Relaxed structures from a DFT study of an O vacancy near the interface of amorphous Al2O3 on amorphous InGaZnO4

They can include metastable forms and reference structures, such as a clean host or a free molecule. Learned potentials proposed many of the starting structures, and made any amorphous part.

A periodic cell (Al104Ga40In40O315Zn40, charge +1, net moment 1 μB), relaxed in HSE06:
539
Lattice="11 11 0 -11 11 0 0 0 25.6374" pbc="T T T"
O 0.295 20.913 0.148
O -3.427 9.499 0.206
O 0.29 9.923 0.164
Ga -2.662 3.756 0.305
O 5.638 7.222 0.33
O 7.651 9.474 0.279
Ga -2.725 14.723 0.343
In 2.552 3.993 0.507
In 2.623 14.942 0.464
O -5.289 7.194 0.64
Zn -4.102 11.256 0.642
Zn 3.605 11.556 0.641
Zn 6.932 11.217 0.696
Zn -7.41 11.58 0.718
In 3.611 7.598 0.958
O 1.466 7.731 0.978
In -1.588 9.101 1.032
Ga -5.322 16.362 1.008
Ga -5.287 5.313 1.092
O -1.999 5.326 1.081
In -0.03 6.175 1.141
In -7.398 7.508 1.103
O -5.094 14.277 1.149
O -2.058 16.317 1.052
In -1.526 20.08 1.098
O 3.837 5.472 1.203
O 5.854 14.239 1.207
In -0.034 17.105 1.203
O 1.415 18.715 1.17
O 3.857 16.385 1.272
O 3.366 9.81 1.521
O -1.899 2.676 1.617
O -7.64 9.822 1.578
O 3.094 13.217 1.617
O -7.905 13.258 1.643
O -1.882 13.658 1.607
Zn 0.024 13.868 1.627
O 0.416 0.959 1.742
Zn -0.006 2.91 1.655
O 0.428 11.935 1.707
Zn -9.514 9.668 1.818
Zn 1.482 9.68 1.776
O 0.957 4.495 2.147
O 0.932 15.463 2.192
O -5.222 11.331 2.272
O 5.8 11.295 2.321
O -1.309 7.545 2.487
O -2.176 10.574 2.461
O 8.829 10.576 2.493
Ga -5.177 13.145 2.545
O -1.317 18.512 2.528
Ga 5.822 13.111 2.593
O -4.628 16.642 2.777
O -4.605 5.576 2.865
Zn -2.54 5.811 2.939
Zn -2.575 16.809 2.922
O 4.355 7.735 2.987
O -6.696 7.701 3.088
Ga -0.607 11.286 3.073
Ga 10.387 11.3 3.11
In 4.293 9.893 3.427
Ga -8.132 13.048 3.44
Ga 2.861 13.027 3.421
Zn -2.137 2.866 3.529
O 0.441 9.718 3.45
In -6.727 9.89 3.471
Zn -2.118 13.856 3.521
O 0.421 20.719 3.474
O 1.098 6.738 3.604
O 1.083 17.704 3.712
O 7.189 13.04 3.815
O -3.815 13.053 3.779
Ga 1.384 4.901 3.943
Ga -0.227 7.98 3.93
O -6.375 13.696 3.866
O 4.61 13.667 3.895
Zn -5.967 15.71 3.951
Zn 5.013 15.684 3.999
Ga 1.369 15.864 3.98
Ga -0.23 18.965 3.965
In -3.599 10.929 4.121
O 2.905 11.338 4.07
O -8.093 11.366 4.113
Zn 2.926 7.135 4.168
In 7.403 10.918 4.161
O -1.696 15.567 4.231
O 1.647 3.035 4.342
O -1.67 4.557 4.261
In -4.967 7.345 4.292
In 6.027 7.365 4.295
Zn 2.897 18.114 4.289
O -4.951 9.407 4.366
O 6.033 9.415 4.415
O 1.649 13.998 4.352
O -0.86 1.476 4.489
O 3.241 5.207 4.525
O -0.866 12.452 4.464
O 3.225 16.178 4.58
O -3.084 6.907 4.986
Zn -9.38 10.193 5.031
Zn 1.635 10.174 5.019
O -3.092 17.925 4.994
O -8.017 8.845 5.119
O 2.997 8.82 5.083
O -2.239 10.074 5.481
O 8.78 10.087 5.507
Ga -5.292 13.428 5.496
Ga 5.694 13.413 5.532
O -4.804 15.227 5.484
O 6.187 15.206 5.528
Zn 0.136 3.006 5.666
O -0.359 8.114 5.718
Zn 0.151 13.952 5.677
O -0.351 19.126 5.753
O 0.886 4.957 5.851
O -4.423 11.898 5.922
O 0.864 15.911 5.891
In -2.739 16.026 5.937
In -2.743 5.013 5.952
O 6.573 11.891 5.952
O -5.932 6.856 6.124
O 5.068 6.855 6.117
In 2.804 4.077 6.364
In 2.794 15.058 6.404
In -1.215 11.539 6.47
In 9.795 11.566 6.493
In -2.34 8.237 6.553
O -6.861 13.35 6.571
O 4.132 13.339 6.603
In -2.333 19.247 6.576
Zn 0.289 6.562 6.725
O 0.84 10.74 6.714
O -10.154 10.762 6.728
Zn 0.29 17.546 6.731
In -7.127 8.311 6.934
In 3.859 8.305 6.915
O -1.262 2.633 7.03
O -1.259 13.599 7.019
Zn -8.271 11.97 7.109
Zn 2.734 11.951 7.128
O 1.496 2.58 7.177
O 1.497 13.544 7.193
O -6.84 10.413 7.29
O 4.142 10.405 7.293
Zn -5.358 5.42 7.395
O -1.598 6.323 7.365
Zn -5.351 16.419 7.376
O -1.602 17.319 7.363
O 1.736 7.717 7.612
O 1.744 18.71 7.611
In -4.629 10.829 7.651
In 6.368 10.831 7.68
O -3.572 4.458 7.783
O -3.936 8.825 7.799
O 7.069 8.835 7.817
O -3.57 15.44 7.759
Ga 0.829 9.33 7.93
Ga 0.829 20.322 7.912
O 4.006 4.518 8
O 4.004 15.516 8.026
O -2.559 11.425 8.124
O 8.444 11.442 8.138
In -2.914 13.556 8.47
In 8.077 13.569 8.484
Ga -6.581 13.734 8.545
O -4.918 12.894 8.643
Ga 4.415 13.731 8.572
O -0.861 20.072 8.645
O -0.856 9.073 8.671
O 6.08 12.895 8.661
In 0.245 3.04 8.811
In 0.246 14.02 8.817
Zn -2.446 5.532 9.007
O -6.805 8.346 9.03
O 4.196 8.335 9.016
Zn -2.449 16.512 8.994
O -7.674 12.193 9.112
O 3.329 12.185 9.134
Ga -7.114 10.248 9.177
Ga 3.881 10.235 9.181
O -5.079 6.13 9.298
O 5.932 6.119 9.279
O -9.022 9.791 9.352
O 1.979 9.786 9.367
O -0.041 1.122 9.577
O -1.582 3.796 9.624
Zn 2.269 7.614 9.577
In 6.291 8.149 9.64
In -4.705 8.16 9.639
O -0.042 12.11 9.594
O -1.578 14.782 9.611
Zn 2.267 18.63 9.581
O -5.306 10.392 9.79
O 5.68 10.393 9.806
O 1.682 3.919 10
In -1.635 10.897 9.952
In 9.365 10.918 9.964
O 1.7 14.894 9.993
Ga -1.011 18.904 10.133
O -2.663 7.058 10.241
Ga -1.006 7.909 10.167
Zn -9.338 11.527 10.155
Zn 1.661 11.52 10.175
O -2.662 18.043 10.225
Ga 4.707 5.298 10.353
O 0.507 6.948 10.419
O -6.476 14.442 10.367
O 4.533 14.441 10.389
Ga 4.698 16.303 10.375
O 0.501 17.943 10.39
Zn -4.861 12.243 10.546
Zn 6.124 12.25 10.569
O -2.911 12.464 10.586
O 8.075 12.479 10.592
O 3.223 6.428 10.766
O 3.215 17.444 10.781
Ga 2.87 3.03 11.167
Ga 2.875 14.01 11.184
O -1.252 9.372 11.334
O -1.257 20.367 11.307
In 1.234 5.356 11.599
In 1.241 16.348 11.564
In -1.835 2.858 11.67
O -8.824 12.438 11.737
In -1.805 13.823 11.675
O 2.186 12.417 11.756
O 3.364 9.335 11.904
O -7.635 9.375 11.893
Zn -3.459 17.225 11.939
O -5.568 5.94 12.048
O 5.444 5.921 12.029
Zn -3.472 6.262 11.97
Ga -6.787 7.528 12.011
Ga 4.215 7.508 12
O -5.126 8.494 11.977
O 5.879 8.474 11.951
O -0.052 14.709 12.14
O -0.064 3.709 12.154
O -5.735 12.219 12.242
O 5.249 12.215 12.269
O -2.881 4.509 12.426
Zn -6.002 10.335 12.405
Zn 4.985 10.324 12.399
O -2.88 15.475 12.4
O 2.833 4.254 12.514
O 2.845 15.261 12.502
O -0.872 1.171 12.815
O -0.847 12.154 12.853
Ga 0.95 1.33 13.087
Ga -1.232 8.902 13.121
Ga 0.98 12.277 13.128
Ga -1.215 19.88 13.086
O -2.733 7.729 13.236
O -2.707 18.697 13.209
Zn 4.344 4.901 13.427
Ga -8.736 9.127 13.359
Ga 2.258 9.08 13.37
Zn 4.343 15.896 13.438
O 0.548 19.255 13.429
O 3.259 7.296 13.536
O 0.519 8.241 13.475
O 3.253 18.375 13.553
O 0.579 5.573 13.689
Ga 6.68 8.396 13.737
Ga -5.068 13.034 13.704
Ga 5.905 13.044 13.733
O 0.632 16.567 13.654
Ga -4.342 8.425 13.784
O -3.224 13.175 13.85
Al -0.037 3.975 13.891
O -9.533 10.772 13.93
O 7.756 13.184 13.853
Al 0.021 14.962 13.88
O 1.52 10.733 13.965
O -5.141 14.839 14.038
O 5.856 14.846 14.046
Al -3.256 4.046 14.085
O 6.257 10.149 14.053
O -4.783 10.172 14.104
Al -3.227 15.025 14.066
O 0.998 2.637 14.369
O 1.057 13.627 14.353
O -1.542 9.9 14.609
O 9.478 9.896 14.565
Al 0.684 17.947 14.641
Al 0.606 6.941 14.701
In -1.713 12.024 14.805
In 9.276 12.018 14.763
O -1.49 14.863 14.824
O -1.532 3.866 14.855
O -3.566 5.549 15.08
O 3.073 9.171 15.141
O -3.52 16.522 15.064
O 5.743 7.54 15.208
O -5.312 7.609 15.243
O -7.998 9.22 15.187
Al 3.609 7.451 15.347
O 4.114 5.656 15.402
Al -7.383 7.501 15.362
O -5.699 12.443 15.382
O 5.308 12.416 15.42
O 4.104 16.679 15.373
Al 6.19 10.893 15.643
O -0.766 18.222 15.583
O -0.84 7.199 15.666
Al 1.923 10.392 15.704
Al -9.16 10.451 15.655
Al -4.844 10.92 15.696
Al -5.207 5.625 15.842
O 1.944 6.713 15.782
Al -5.169 16.64 15.817
O 1.963 17.727 15.788
O 3.036 3.377 15.936
O 3.07 14.362 15.916
Al -2.301 17.434 16.002
Al -1.199 19.939 16.027
Al 1.342 2.484 16.129
Al -2.411 6.462 16.106
Al -1.226 8.945 16.08
Al 1.399 13.488 16.126
Al 2.477 5.032 16.187
O 7.828 11.243 16.222
O -3.193 11.252 16.247
Al 2.485 16.02 16.155
O -8.739 11.986 16.308
O 2.235 11.959 16.345
O -2.814 19.168 16.321
O -0.521 1.823 16.393
O -2.875 8.219 16.384
O 0.431 9.605 16.396
O -0.456 12.84 16.386
Al -6.39 13.762 16.404
O 0.72 15.222 16.439
O 0.389 20.703 16.439
O 0.676 4.197 16.507
Al 4.559 13.676 16.504
Al -1.21 3.519 16.677
O 5.533 9.701 16.731
Al -1.119 14.538 16.656
O -5.556 9.777 16.829
O 5.695 15.043 16.819
O -5.226 15.064 16.775
Al -4.575 8.213 16.931
Al 6.5 8.161 16.864
O -2.881 13.764 17.149
O -2.122 5.086 17.223
O 8.044 13.78 17.172
O -2.02 16.117 17.172
O 3.948 7.635 17.329
O -7.093 7.703 17.328
O -4.422 6.367 17.371
O -4.353 17.331 17.391
Al -3.65 15.287 17.537
Al -3.762 4.267 17.626
O 2.674 10.083 17.681
Al 7.872 12.15 17.726
Al 4.194 9.31 17.796
Al -3.076 12.135 17.768
Al -6.911 9.352 17.879
O -8.399 10.233 17.871
O -6.668 12.957 17.94
O 2.602 16.199 17.921
O 2.537 5.207 17.956
O 4.233 12.832 18.022
Al 0.952 9.5 18.098
Al -8.267 12.104 18.127
Al 0.895 20.541 18.148
O 1.433 2.371 18.179
Al 2.594 11.956 18.208
O 1.524 13.469 18.153
Al 2.768 6.868 18.427
Al 2.719 17.869 18.371
Al 1.025 4.267 18.458
O -0.859 9.049 18.542
O -0.704 14.434 18.534
Al 1.138 15.267 18.506
O -0.784 3.417 18.558
O 6.761 8.496 18.63
O 6.468 11.581 18.608
O 1.343 18.921 18.597
O -0.908 19.955 18.563
O 1.342 7.88 18.671
O -4.34 8.492 18.717
O -4.497 11.56 18.666
Al -0.206 1.735 18.836
O -1.658 11.78 18.765
Al -0.099 12.752 18.768
O 0.021 5.696 18.892
O 0.868 11.11 18.896
O 9.168 11.818 18.857
O 0.12 16.698 18.905
Al -3.888 6.775 19.117
O -10.583 10.958 19.13
Al -3.78 17.849 19.083
Al -1.638 4.992 19.206
O -2.161 6.781 19.238
Al -0.436 7.375 19.205
Al -1.521 15.966 19.213
O -3.611 4.681 19.336
O -3.393 15.538 19.266
Al -0.337 18.363 19.29
O -2.078 17.737 19.363
O 4.667 9.598 19.453
Al -5.867 12.512 19.491
Al 6.404 10.041 19.565
Al 9.526 10.256 19.611
Al 5.041 12.406 19.566
O -6.507 9.368 19.66
Al -1.511 10.269 19.672
Al -4.642 9.973 19.799
O -7.652 11.895 19.877
O 3.473 6.611 20.049
O 3.287 11.73 20.037
O 3.44 17.748 19.986
O 1.705 4.145 20.263
O 1.855 15.208 20.321
O 6.128 6.263 20.381
O -5.087 6.384 20.365
O 5.924 13.782 20.45
O 7.942 9.793 20.451
O -3.011 10.152 20.509
O 0.449 12.827 20.533
O -5.056 13.837 20.498
O 0.331 1.83 20.61
Al -4.464 15.511 20.676
Al -6.183 7.774 20.76
Al 1.062 11.117 20.754
Al 6.104 15.619 20.781
O 2.049 9.538 20.91
O -9.048 9.765 20.92
Al -7.325 10.473 20.948
Al -10.228 11.121 20.913
O 5.79 11.298 20.942
O -5.427 11.38 20.889
O -1.345 4.695 20.951
Al 2.657 5.385 20.985
O -0.259 7.455 20.97
Al 3.789 10.13 20.964
O -1.217 15.682 20.961
Al 2.939 16.421 21.033
O 0.078 18.475 21.023
O -0.517 10.3 21.092
Al 4.76 6.849 21.305
O 10.078 10.488 21.396
Al 1.223 2.991 21.492
O -4.835 8.801 21.455
Al 1.313 13.978 21.468
O 4.36 15.51 21.633
Al 1.196 8.171 21.677
Al 6.692 12.726 21.718
O 4.103 4.785 21.79
Al -0.125 5.773 21.772
O 4.298 8.512 21.761
Al 0.076 16.749 21.791
Al 1.665 19.122 21.792
Al -4.436 12.666 21.863
O 1.642 6.415 21.994
O -7.418 8.279 22.02
Al -3.455 9.637 22.139
Al 8.393 10.085 22.095
O 1.826 17.248 22.13
O 8.29 13.432 22.213
O -3.901 4.827 22.327
O -2.753 13.347 22.259
O -3.734 15.841 22.3
Al -2.204 4.228 22.431
Al -2.043 15.186 22.448
O 2.69 13.401 22.5
O -8.367 13.454 22.493
O 0.448 4.064 22.627
O 1.049 11.336 22.561
O 0.443 14.941 22.641
O -7.156 10.952 22.748
O -10.009 11.381 22.672
O 3.921 10.861 22.757
Al -0.458 10.274 22.895
Al 4.171 14.262 22.879
Al -6.941 14.428 22.921
O -2.008 9.119 23.019
O -4.056 11.129 23.01
O 7.365 11.251 22.985
O -1.314 5.944 23.098
O 5.192 6.713 23.115
O 5.583 13.142 23.084
O -5.443 13.485 23.102
O -1.155 16.903 23.113
O 0.595 8.792 23.25
Al -0.259 21.197 23.244
Al 2.52 11.784 23.283
O 0.837 19.76 23.332
O -1.787 20.083 23.257
Al -8.518 11.879 23.352
Al 4.312 8.288 23.505
O -5.996 6.454 23.554
Al -6.858 7.92 23.638
Al 5.513 11.102 23.583
Al -4.459 5.772 23.729
Al -5.682 10.836 23.736
Al -4.388 16.808 23.651
Al -1.756 7.494 23.776
Al 8.651 12.701 23.839
Al -1.639 18.399 23.841
Al -2.292 12.762 23.878
O 5.627 9.333 24.09
O -1.684 3.553 24.191
O -3.453 7.18 24.187
O -5.652 9.141 24.248
O -1.006 11.569 24.159
O -1.663 14.541 24.217
O -3.358 18.158 24.163
Al 0.088 3.972 24.327
O 10.004 11.596 24.276
Al 0.129 14.935 24.341
O 2.92 8.203 24.554
O 4.134 14.451 24.634
O -6.988 14.516 24.681
O 2.867 19.007 24.806
Al 1.067 8.419 24.947
O 2.188 11.549 24.952
O -8.829 11.594 25.011
Al -5.31 13.712 24.988
O -4.403 15.659 25.012
O -4.311 4.612 25.105
Al 6.672 8.319 25.098
Al 5.748 13.666 25.089
Al 1.1 19.313 25.07
O 0.99 5.192 25.184
O -0.757 7.679 25.232
Al -4.448 8.244 25.201
O 5.273 11.829 25.224
O -5.816 11.862 25.183
O -3.511 13.011 25.158
O 7.512 13.01 25.178
O 1.032 16.134 25.231
O 0.611 13.573 25.333
O -0.673 18.6 25.3
O 0.601 2.631 25.35
Al 0.467 0.809 25.548
Al 0.481 11.753 25.479
